Relaxed crystal structures

Pa2N2Po (I4/mmm), relaxed in r2SCAN:
{"group": "I4/mmm", "cell": {"a": 3.984, "c": 12.865}, "sites": [["Pa", "4e", 0, 0, 0.34], ["N", "4d", 0, 0.5, 0.25], ["Po", "2a", 0, 0, 0]]}

CaBe2N2 (I4/mmm), relaxed in r2SCAN:
{"group": "I4/mmm", "cell": {"a": 3.003, "c": 9.88}, "sites": [["N", "4e", 0, 0, 0.3415], ["Be", "4d", 0, 0.5, 0.25], ["Ca", "2a", 0, 0, 0]]}

CaNb2N2 (R-3m), relaxed in r2SCAN:
{"group": "R-3m", "cell": {"a": 3.155, "c": 23.726}, "sites": [["Ca", "3a", 0, 0, 0], ["Nb", "6c", 0, 0, 0.2174], ["N", "6c", 0, 0, 0.4011]]}

CaNb2N2 (P-3m1), relaxed in r2SCAN:
{"group": "P-3m1", "cell": {"a": 3.158, "c": 7.971}, "sites": [["Ca", "1a", 0, 0, 0], ["N", "2d", "1/3", "2/3", 0.2029], ["Nb", "2d", "2/3", "1/3", 0.3396]]}

CaV2N2 (R-3m), relaxed in r2SCAN:
{"group": "R-3m", "cell": {"a": 3.006, "c": 22.515}, "sites": [["Ca", "3a", 0, 0, 0], ["V", "6c", 0, 0, 0.2164], ["N", "6c", 0, 0, 0.4068]]}

CaMo2N2 (R-3m), relaxed in r2SCAN:
{"group": "R-3m", "cell": {"a": 3.031, "c": 23.441}, "sites": [["Ca", "3a", 0, 0, 0], ["Mo", "6c", 0, 0, 0.2156], ["N", "6c", 0, 0, 0.4018]]}

CaCo2N2 (Immm), relaxed in r2SCAN:
{"group": "Immm", "cell": {"a": 3.219, "b": 3.593, "c": 10.524}, "sites": [["Ca", "2a", 0, 0, 0], ["Co", "4i", 0, 0, 0.2783], ["N", "4j", 0.5, 0, 0.1677]]}

CaZn2N2 (I4/mmm), relaxed in r2SCAN:
{"group": "I4/mmm", "cell": {"a": 3.424, "c": 10.878}, "sites": [["N", "4e", 0, 0, 0.3629], ["Zn", "4d", 0, 0.5, 0.25], ["Ca", "2a", 0, 0, 0]]}

CaTa2N2 (R-3m), relaxed in r2SCAN:
{"group": "R-3m", "cell": {"a": 3.131, "c": 23.695}, "sites": [["Ca", "3a", 0, 0, 0], ["Ta", "6c", 0, 0, 0.2162], ["N", "6c", 0, 0, 0.4014]]}

CaNb2N2 (P63/mmc), relaxed in r2SCAN:
{"group": "P6_3/mmc", "cell": {"a": 3.149, "c": 15.878}, "sites": [["Ca", "2c", "1/3", "2/3", 0.25], ["Nb", "4f", "1/3", "2/3", 0.5757], ["N", "4e", 0, 0, 0.1478]]}
